Relaxed structures: Pnma Ca2GeO4(100) on Pmc21 InGaN2(110) [wurtzite (10-10)]

1 cell of Ca2GeO4(100) on 1 of InGaN2(110), with [001] along [001]; the film is strained by +4.1% and −0.5% in the plane and −1.7% along its normal. The learned potential PET-MAD placed the film on the substrate, for up to three pairs of terminations. DFT then relaxed up to 6 Å on each side of the interface, with the rest of the substrate held and the rest of the film rigid, and the same atoms of each slab alone.

The interface (16 Ca, 16 Ga, 8 Ge, 16 In, 32 N and 32 O atoms), relaxed in r2SCAN+rVV10:
120
Lattice="5.4497 0 0 0 6.7356 0 0 0 57.6" pbc="T T F"
N 4.896 2.797 6.906
N 4.645 5.939 6.886
In 2.856 2.738 7
Ga 2.87 6.052 7.227
In 5.426 0.948 7.735
Ga 5.41 4.426 7.736
N 1.915 4.494 7.704
N 2.129 0.937 7.891
N 4.901 4.467 9.713
N 4.674 0.874 9.799
Ga 2.746 0.976 9.822
In 2.733 4.386 9.772
N 1.942 6.156 10.638
In 5.434 2.638 10.709
Ga 5.439 6.076 10.692
N 2.159 2.582 10.771
In 2.726 6.063 12.628
N 4.896 6.12 12.596
N 4.676 2.545 12.714
Ga 2.732 2.631 12.665
N 1.951 1.088 13.546
Ga 0.007 1.003 13.595
In 0.001 4.306 13.632
N 2.172 4.249 13.665
In 2.726 0.985 15.529
N 4.896 1.042 15.497
N 4.676 4.202 15.615
Ga 2.732 4.288 15.566
N 1.951 2.746 16.447
Ga 0.007 2.66 16.496
In 0.001 5.963 16.533
N 2.172 5.906 16.566
In 2.726 2.642 18.43
N 4.896 2.699 18.398
Ga 2.732 5.946 18.467
N 4.676 5.86 18.516
N 1.951 4.403 19.349
In 0.001 0.885 19.434
Ga 0.007 4.317 19.397
N 2.172 0.828 19.467
In 2.726 4.299 21.331
N 4.896 4.357 21.299
N 4.676 0.781 21.417
Ga 2.732 0.867 21.368
N 1.951 6.06 22.25
In 0.001 2.542 22.335
Ga 0.007 5.975 22.299
N 2.172 2.485 22.368
Ga 2.73 2.505 24.246
In 2.723 6.01 24.237
N 4.899 6.024 24.209
N 4.678 2.455 24.328
N 2.147 4.141 25.138
Ga 0.029 0.91 25.188
N 1.97 1.011 25.199
In 5.424 4.214 25.262
Ga 2.657 4.18 26.981
N 4.909 0.954 27.071
In 2.745 0.94 27.258
N 4.656 4.114 27.331
Ga 0.118 2.51 28.012
N 2.231 5.749 28.026
N 1.987 2.748 28.114
In 0.15 5.937 28.072
Ca 3.39 4.201 29.577
O 4.8 2.285 29.893
O 4.782 6.103 30.081
Ge 4.076 0.872 30.759
O 2.376 0.892 31.068
O 2.418 4.276 31.484
Ca 0.982 2.561 31.829
Ca 0.981 5.986 31.927
O 4.918 0.933 32.327
O 5.038 4.255 32.892
Ge 3.29 4.258 33.047
O 2.495 2.858 33.775
O 2.51 5.655 33.798
Ca 3.647 0.899 34.302
Ca 0.89 4.247 34.986
O 5.206 2.262 35.603
O 5.209 6.234 35.601
Ge 0.56 0.88 36.377
O 2.321 0.881 36.436
O 2.112 4.248 36.913
Ca 3.66 2.563 37.448
Ca 3.659 5.932 37.445
O 5.208 0.879 37.979
Ge 1.31 4.248 38.514
O 4.998 4.248 38.456
O 2.111 2.865 39.289
O 2.111 5.63 39.29
Ca 0.98 0.879 39.906
Ca 3.705 4.248 40.566
O 4.837 2.262 41.181
O 4.835 6.232 41.184
O 2.273 0.881 42.015
Ge 4.035 0.881 41.957
O 2.483 4.248 42.493
Ca 0.934 2.565 43.025
Ca 0.935 5.933 43.027
O 4.836 0.882 43.558
O 5.046 4.249 44.035
Ge 3.285 4.248 44.094
O 2.483 2.866 44.87
O 2.483 5.63 44.87
Ca 3.614 0.881 45.486
Ca 0.917 4.246 46.162
O 5.226 2.263 46.72
O 5.227 6.228 46.718
Ge 0.569 0.878 47.466
O 2.315 0.879 47.613
O 2.231 4.244 48.028
Ca 3.719 2.607 48.583
Ca 3.719 5.883 48.578
O 5.189 0.877 49.085
O 5.128 4.246 49.389
Ge 1.4 4.247 49.618
O 2.076 2.785 50.345
O 2.076 5.711 50.342
Ca 1.147 0.88 50.709

The strained slab of Pnma Ca2GeO4(100) alone (16 Ca, 8 Ge and 32 O atoms), relaxed in r2SCAN+rVV10:
56
Lattice="5.4497 0 0 0 6.7356 0 0 0 34.56" pbc="T T F"
Ca 3.879 4.248 6.818
O 4.803 2.341 7.17
O 4.804 6.156 7.17
Ge 4.126 0.88 7.903
O 2.402 0.88 8.123
O 2.461 4.248 8.425
Ca 0.997 2.517 8.935
Ca 0.997 5.979 8.935
O 4.959 0.88 9.492
O 5.041 4.248 9.892
Ge 3.294 4.248 10.042
O 2.504 2.863 10.794
O 2.505 5.633 10.794
Ca 3.643 0.881 11.357
Ca 0.891 4.248 12.03
O 5.208 2.263 12.647
O 5.211 6.235 12.646
Ge 0.561 0.881 13.422
O 2.323 0.882 13.48
O 2.114 4.249 13.958
Ca 3.662 2.564 14.492
Ca 3.66 5.933 14.489
O 5.21 0.88 15.023
O 5 4.249 15.5
Ge 1.311 4.249 15.558
O 2.113 2.866 16.333
O 2.113 5.631 16.334
Ca 0.982 0.881 16.95
Ca 3.706 4.249 17.61
O 4.839 2.263 18.225
O 4.837 6.234 18.228
Ge 4.037 0.882 19.001
O 2.275 0.882 19.06
O 2.484 4.25 19.537
Ca 0.936 2.566 20.069
Ca 0.937 5.934 20.071
O 4.838 0.883 20.603
Ge 3.286 4.249 21.138
O 5.048 4.25 21.08
O 2.485 2.868 21.914
O 2.484 5.631 21.914
Ca 3.615 0.882 22.53
Ca 0.918 4.247 23.206
O 5.228 2.264 23.764
O 5.229 6.229 23.762
Ge 0.57 0.879 24.511
O 2.317 0.88 24.657
O 2.232 4.245 25.072
Ca 3.721 2.608 25.627
Ca 3.72 5.884 25.623
O 5.191 0.878 26.129
O 5.129 4.247 26.433
Ge 1.401 4.249 26.663
O 2.078 2.786 27.389
O 2.078 5.712 27.386
Ca 1.149 0.881 27.753
